Relaxed structures from a DFT study of COH adsorbed on Si-terminated C49-TiSi2(021) (axes a < c < b)

They can include metastable forms and reference structures, such as a clean host or a free molecule. Learned potentials proposed many of the starting structures, and made any amorphous part.

A slab (CHOSi60Ti30), relaxed in rev-vdW-DF2 with the first 50 atoms held:
93
Lattice="11.7086 0 0 -1.6479 11.592 0 0 0 25" pbc="T T F"
Si 1.822 2.099 6
Si 10.859 4.418 6
Si 8.188 6.736 6
Si 5.517 9.055 6
Si 2.845 11.373 6
Si 8.806 2.053 6.371
Si 6.135 4.371 6.371
Si 3.464 6.689 6.371
Si 0.793 9.008 6.371
Si 9.83 11.326 6.371
Ti 7.108 0.096 7.026
Ti 4.437 2.414 7.026
Ti 1.766 4.732 7.026
Ti -0.906 7.051 7.026
Ti 8.132 9.369 7.026
Ti 11.299 2.226 7.299
Ti 8.627 4.544 7.299
Ti 5.956 6.863 7.299
Ti 3.285 9.181 7.299
Ti 0.614 11.499 7.299
Si 9.6 0.269 7.954
Si 6.929 2.587 7.954
Si 4.258 4.906 7.954
Si 1.586 7.224 7.954
Si -1.085 9.543 7.954
Si 4.876 0.222 8.325
Si 2.205 2.541 8.325
Si -0.466 4.859 8.325
Si 8.571 7.177 8.325
Si 5.9 9.496 8.325
Si 0.732 0.844 9.162
Si 9.77 3.162 9.162
Si 7.098 5.481 9.162
Si 4.427 7.799 9.162
Si 1.756 10.117 9.162
Si 7.717 0.797 9.533
Si 5.045 3.115 9.533
Si 2.374 5.434 9.533
Si -0.297 7.752 9.533
Si 8.74 10.07 9.533
Ti 3.347 1.158 10.188
Ti 0.676 3.477 10.188
Ti 9.713 5.795 10.188
Ti 7.042 8.114 10.188
Ti 4.371 10.432 10.188
Ti 10.209 0.97 10.46
Ti 7.538 3.289 10.46
Ti 4.866 5.607 10.46
Ti 2.195 7.926 10.46
Ti -0.476 10.244 10.46
Si 3.168 3.664 11.121
Si 0.499 5.974 11.133
Si 9.539 8.29 11.133
Si 6.876 10.608 11.121
Si 5.835 1.327 11.152
Si 1.145 1.329 11.508
Si 10.186 3.645 11.517
Si 7.518 5.961 11.517
Si 4.849 8.275 11.508
Si 2.168 10.592 11.517
Si 8.714 1.953 12.325
Si 6.05 4.265 12.325
Si 3.375 6.591 12.326
Si 9.745 11.225 12.327
Si 0.713 8.916 12.353
Si 3.886 1.859 12.77
Si 1.252 4.146 12.802
Si 10.302 6.473 12.803
Si 7.624 8.779 12.802
Si 4.989 11.065 12.77
Ti 11.255 2.173 13.34
Ti 8.588 4.499 13.347
Ti 5.91 6.812 13.34
Ti 3.262 9.125 13.364
Ti 0.561 11.469 13.363
Ti 6.462 2.049 13.621
Ti 3.787 4.379 13.608
Ti 1.126 6.682 13.59
Ti 10.152 9.01 13.59
Ti 7.498 11.32 13.608
Si 4.805 0.141 14.239
Si 2.106 2.48 14.361
Si -0.545 4.772 14.353
Si 8.496 7.088 14.353
Si 5.855 9.389 14.361
Si 8.886 2.147 14.639
Si 6.218 4.463 14.639
Si 3.526 6.787 14.651
Si 0.877 9.104 14.684
Si 9.918 11.402 14.652
C 2.088 10.494 15.132
O 2.128 10.536 16.543
H 2.733 11.247 16.833

A slab (CHOSi60Ti30), relaxed in rev-vdW-DF2 with the first 50 atoms held:
93
Lattice="11.7086 0 0 -1.6479 11.592 0 0 0 25" pbc="T T F"
Si 1.822 2.099 6
Si 10.859 4.418 6
Si 8.188 6.736 6
Si 5.517 9.055 6
Si 2.845 11.373 6
Si 8.806 2.053 6.371
Si 6.135 4.371 6.371
Si 3.464 6.689 6.371
Si 0.793 9.008 6.371
Si 9.83 11.326 6.371
Ti 7.108 0.096 7.026
Ti 4.437 2.414 7.026
Ti 1.766 4.732 7.026
Ti -0.906 7.051 7.026
Ti 8.132 9.369 7.026
Ti 11.299 2.226 7.299
Ti 8.627 4.544 7.299
Ti 5.956 6.863 7.299
Ti 3.285 9.181 7.299
Ti 0.614 11.499 7.299
Si 9.6 0.269 7.954
Si 6.929 2.587 7.954
Si 4.258 4.906 7.954
Si 1.586 7.224 7.954
Si -1.085 9.543 7.954
Si 4.876 0.222 8.325
Si 2.205 2.541 8.325
Si -0.466 4.859 8.325
Si 8.571 7.177 8.325
Si 5.9 9.496 8.325
Si 0.732 0.844 9.162
Si 9.77 3.162 9.162
Si 7.098 5.481 9.162
Si 4.427 7.799 9.162
Si 1.756 10.117 9.162
Si 7.717 0.797 9.533
Si 5.045 3.115 9.533
Si 2.374 5.434 9.533
Si -0.297 7.752 9.533
Si 8.74 10.07 9.533
Ti 3.347 1.158 10.188
Ti 0.676 3.477 10.188
Ti 9.713 5.795 10.188
Ti 7.042 8.114 10.188
Ti 4.371 10.432 10.188
Ti 10.209 0.97 10.46
Ti 7.538 3.289 10.46
Ti 4.866 5.607 10.46
Ti 2.195 7.926 10.46
Ti -0.476 10.244 10.46
Si 5.84 1.344 11.122
Si 3.171 3.655 11.132
Si 0.501 5.972 11.132
Si 9.546 8.29 11.122
Si 6.858 10.6 11.154
Si 1.149 1.327 11.516
Si 10.19 3.642 11.516
Si 7.521 5.958 11.508
Si 4.842 8.277 11.521
Si 2.169 10.603 11.508
Si 8.722 1.947 12.325
Si 6.048 4.274 12.327
Si 3.381 6.594 12.346
Si 0.708 8.908 12.327
Si 9.737 11.227 12.325
Si 3.925 1.829 12.8
Si 1.265 4.155 12.804
Si 10.296 6.462 12.8
Si 7.657 8.746 12.774
Si 4.91 11.13 12.775
Ti 11.261 2.182 13.348
Ti 8.582 4.495 13.339
Ti 0.571 11.448 13.34
Ti 5.935 6.806 13.363
Ti 3.231 9.153 13.363
Ti 6.459 2.06 13.608
Ti 3.799 4.362 13.588
Ti 1.113 6.694 13.588
Ti 10.168 9.003 13.608
Ti 7.486 11.323 13.62
Si 5.832 9.418 14.25
Si 4.776 0.166 14.361
Si 2.128 2.454 14.352
Si -0.541 4.771 14.352
Si 8.529 7.071 14.361
Si 8.889 2.145 14.638
Si 9.91 11.421 14.638
Si 6.202 4.466 14.651
Si 3.555 6.796 14.668
Si 0.878 9.087 14.651
C 4.76 8.183 15.142
O 4.909 8.353 16.536
H 4.353 7.708 17.015

A slab (CHOSi60Ti30), relaxed in rev-vdW-DF2 with the first 50 atoms held:
93
Lattice="11.7086 0 0 -1.6479 11.592 0 0 0 25" pbc="T T F"
Si 1.822 2.099 6
Si 10.859 4.418 6
Si 8.188 6.736 6
Si 5.517 9.055 6
Si 2.845 11.373 6
Si 8.806 2.053 6.371
Si 6.135 4.371 6.371
Si 3.464 6.689 6.371
Si 0.793 9.008 6.371
Si 9.83 11.326 6.371
Ti 7.108 0.096 7.026
Ti 4.437 2.414 7.026
Ti 1.766 4.732 7.026
Ti -0.906 7.051 7.026
Ti 8.132 9.369 7.026
Ti 11.299 2.226 7.299
Ti 8.627 4.544 7.299
Ti 5.956 6.863 7.299
Ti 3.285 9.181 7.299
Ti 0.614 11.499 7.299
Si 9.6 0.269 7.954
Si 6.929 2.587 7.954
Si 4.258 4.906 7.954
Si 1.586 7.224 7.954
Si -1.085 9.543 7.954
Si 4.876 0.222 8.325
Si 2.205 2.541 8.325
Si -0.466 4.859 8.325
Si 8.571 7.177 8.325
Si 5.9 9.496 8.325
Si 0.732 0.844 9.162
Si 9.77 3.162 9.162
Si 7.098 5.481 9.162
Si 4.427 7.799 9.162
Si 1.756 10.117 9.162
Si 7.717 0.797 9.533
Si 5.045 3.115 9.533
Si 2.374 5.434 9.533
Si -0.297 7.752 9.533
Si 8.74 10.07 9.533
Ti 3.347 1.158 10.188
Ti 0.676 3.477 10.188
Ti 9.713 5.795 10.188
Ti 7.042 8.114 10.188
Ti 4.371 10.432 10.188
Ti 10.209 0.97 10.46
Ti 7.538 3.289 10.46
Ti 4.866 5.607 10.46
Ti 2.195 7.926 10.46
Ti -0.476 10.244 10.46
Si 3.169 3.663 11.121
Si 0.499 5.974 11.133
Si 9.539 8.29 11.133
Si 6.876 10.608 11.121
Si 5.835 1.327 11.152
Si 1.145 1.328 11.508
Si 10.186 3.645 11.517
Si 7.518 5.961 11.517
Si 4.849 8.275 11.509
Si 2.168 10.592 11.518
Si 8.714 1.953 12.325
Si 6.05 4.265 12.325
Si 3.375 6.591 12.327
Si 9.745 11.225 12.326
Si 0.712 8.916 12.352
Si 3.887 1.859 12.771
Si 1.253 4.147 12.801
Si 10.302 6.473 12.804
Si 7.623 8.779 12.803
Si 4.989 11.064 12.769
Ti 11.256 2.172 13.34
Ti 8.588 4.499 13.347
Ti 5.91 6.811 13.34
Ti 3.261 9.125 13.363
Ti 0.561 11.469 13.364
Ti 6.462 2.049 13.62
Ti 3.787 4.379 13.608
Ti 1.126 6.682 13.59
Ti 10.152 9.01 13.589
Ti 7.498 11.32 13.607
Si 4.807 0.139 14.239
Si 2.105 2.482 14.36
Si -0.544 4.772 14.353
Si 8.496 7.087 14.353
Si 5.853 9.39 14.361
Si 8.886 2.147 14.639
Si 6.218 4.463 14.638
Si 3.527 6.786 14.652
Si 0.876 9.104 14.684
Si 9.918 11.401 14.652
C 2.066 10.512 15.13
O 2.087 10.57 16.541
H 2.691 11.281 16.831

A slab (CHOSi60Ti30), relaxed in rev-vdW-DF2 with the first 50 atoms held:
93
Lattice="11.7086 0 0 -1.6479 11.592 0 0 0 25" pbc="T T F"
Si 1.822 2.099 6
Si 10.859 4.418 6
Si 8.188 6.736 6
Si 5.517 9.055 6
Si 2.845 11.373 6
Si 8.806 2.053 6.371
Si 6.135 4.371 6.371
Si 3.464 6.689 6.371
Si 0.793 9.008 6.371
Si 9.83 11.326 6.371
Ti 7.108 0.096 7.026
Ti 4.437 2.414 7.026
Ti 1.766 4.732 7.026
Ti -0.906 7.051 7.026
Ti 8.132 9.369 7.026
Ti 11.299 2.226 7.299
Ti 8.627 4.544 7.299
Ti 5.956 6.863 7.299
Ti 3.285 9.181 7.299
Ti 0.614 11.499 7.299
Si 9.6 0.269 7.954
Si 6.929 2.587 7.954
Si 4.258 4.906 7.954
Si 1.586 7.224 7.954
Si -1.085 9.543 7.954
Si 4.876 0.222 8.325
Si 2.205 2.541 8.325
Si -0.466 4.859 8.325
Si 8.571 7.177 8.325
Si 5.9 9.496 8.325
Si 0.732 0.844 9.162
Si 9.77 3.162 9.162
Si 7.098 5.481 9.162
Si 4.427 7.799 9.162
Si 1.756 10.117 9.162
Si 7.717 0.797 9.533
Si 5.045 3.115 9.533
Si 2.374 5.434 9.533
Si -0.297 7.752 9.533
Si 8.74 10.07 9.533
Ti 3.347 1.158 10.188
Ti 0.676 3.477 10.188
Ti 9.713 5.795 10.188
Ti 7.042 8.114 10.188
Ti 4.371 10.432 10.188
Ti 10.209 0.97 10.46
Ti 7.538 3.289 10.46
Ti 4.866 5.607 10.46
Ti 2.195 7.926 10.46
Ti -0.476 10.244 10.46
Si 5.847 1.33 11.144
Si 3.176 3.651 11.138
Si 0.505 5.977 11.135
Si 9.537 8.296 11.139
Si 6.866 10.613 11.155
Si 1.139 1.308 11.502
Si 10.191 3.64 11.516
Si 7.5 5.951 11.492
Si 4.839 8.266 11.507
Si 2.159 10.595 11.508
Si 6.058 4.232 12.343
Si 3.374 6.562 12.316
Si 0.682 8.899 12.318
Si 9.693 11.222 12.343
Si 8.736 1.974 12.361
Si 3.934 1.815 12.818
Si 1.272 4.151 12.815
Si 10.306 6.478 12.814
Si 7.617 8.794 12.82
Si 4.918 11.051 12.775
Ti 11.302 2.173 13.335
Ti 8.576 4.54 13.319
Ti 5.919 6.782 13.305
Ti 3.209 9.104 13.307
Ti 0.544 11.448 13.328
Ti 3.818 4.353 13.625
Ti 1.137 6.699 13.613
Ti 10.149 9.022 13.63
Ti 6.506 1.93 13.688
Ti 7.384 11.386 13.701
Si 4.731 0.064 14.327
Si 8.493 7.085 14.346
Si 5.727 9.246 14.288
Si 2.14 2.447 14.358
Si -0.512 4.8 14.377
Si 3.567 6.763 14.632
Si 0.858 9.111 14.633
Si 9.085 2.434 14.738
Si 6.269 4.42 14.659
Si 9.87 11.454 14.653
C 7.813 1.12 15.083
O 8.168 0.093 15.93
H 5.793 11.006 15.968

A slab (CHOSi60Ti30), relaxed in rev-vdW-DF2 with the first 50 atoms held:
93
Lattice="11.7086 0 0 -1.6479 11.592 0 0 0 25" pbc="T T F"
Si 1.822 2.099 6
Si 10.859 4.418 6
Si 8.188 6.736 6
Si 5.517 9.055 6
Si 2.845 11.373 6
Si 8.806 2.053 6.371
Si 6.135 4.371 6.371
Si 3.464 6.689 6.371
Si 0.793 9.008 6.371
Si 9.83 11.326 6.371
Ti 7.108 0.096 7.026
Ti 4.437 2.414 7.026
Ti 1.766 4.732 7.026
Ti -0.906 7.051 7.026
Ti 8.132 9.369 7.026
Ti 11.299 2.226 7.299
Ti 8.627 4.544 7.299
Ti 5.956 6.863 7.299
Ti 3.285 9.181 7.299
Ti 0.614 11.499 7.299
Si 9.6 0.269 7.954
Si 6.929 2.587 7.954
Si 4.258 4.906 7.954
Si 1.586 7.224 7.954
Si -1.085 9.543 7.954
Si 4.876 0.222 8.325
Si 2.205 2.541 8.325
Si -0.466 4.859 8.325
Si 8.571 7.177 8.325
Si 5.9 9.496 8.325
Si 0.732 0.844 9.162
Si 9.77 3.162 9.162
Si 7.098 5.481 9.162
Si 4.427 7.799 9.162
Si 1.756 10.117 9.162
Si 7.717 0.797 9.533
Si 5.045 3.115 9.533
Si 2.374 5.434 9.533
Si -0.297 7.752 9.533
Si 8.74 10.07 9.533
Ti 3.347 1.158 10.188
Ti 0.676 3.477 10.188
Ti 9.713 5.795 10.188
Ti 7.042 8.114 10.188
Ti 4.371 10.432 10.188
Ti 10.209 0.97 10.46
Ti 7.538 3.289 10.46
Ti 4.866 5.607 10.46
Ti 2.195 7.926 10.46
Ti -0.476 10.244 10.46
Si 3.175 3.656 11.136
Si 0.503 5.979 11.134
Si 9.534 8.296 11.139
Si 6.864 10.611 11.142
Si 5.845 1.333 11.151
Si 1.141 1.307 11.49
Si 10.184 3.647 11.515
Si 7.503 5.948 11.506
Si 4.847 8.266 11.511
Si 2.163 10.595 11.513
Si 6.054 4.217 12.343
Si 3.373 6.566 12.318
Si 0.678 8.902 12.316
Si 9.702 11.232 12.345
Si 8.743 1.974 12.364
Si 3.933 1.83 12.81
Si 1.27 4.164 12.815
Si 10.298 6.484 12.814
Si 7.607 8.788 12.82
Si 4.916 11.055 12.765
Ti 11.305 2.179 13.315
Ti 8.581 4.538 13.34
Ti 5.917 6.785 13.332
Ti 3.22 9.097 13.314
Ti 0.539 11.456 13.31
Ti 3.811 4.365 13.627
Ti 1.132 6.707 13.611
Ti 10.136 9.032 13.627
Ti 6.542 1.939 13.684
Ti 7.35 11.357 13.689
Si 4.663 0.021 14.25
Si 2.128 2.454 14.347
Si 5.765 9.335 14.329
Si -0.517 4.811 14.377
Si 8.489 7.101 14.359
Si 3.557 6.768 14.635
Si 0.843 9.113 14.633
Si 6.262 4.416 14.653
Si 9.851 11.476 14.661
Si 9.18 2.37 14.754
C 8.016 0.959 15.08
O 6.881 1.085 15.884
H 6.945 1.88 16.459
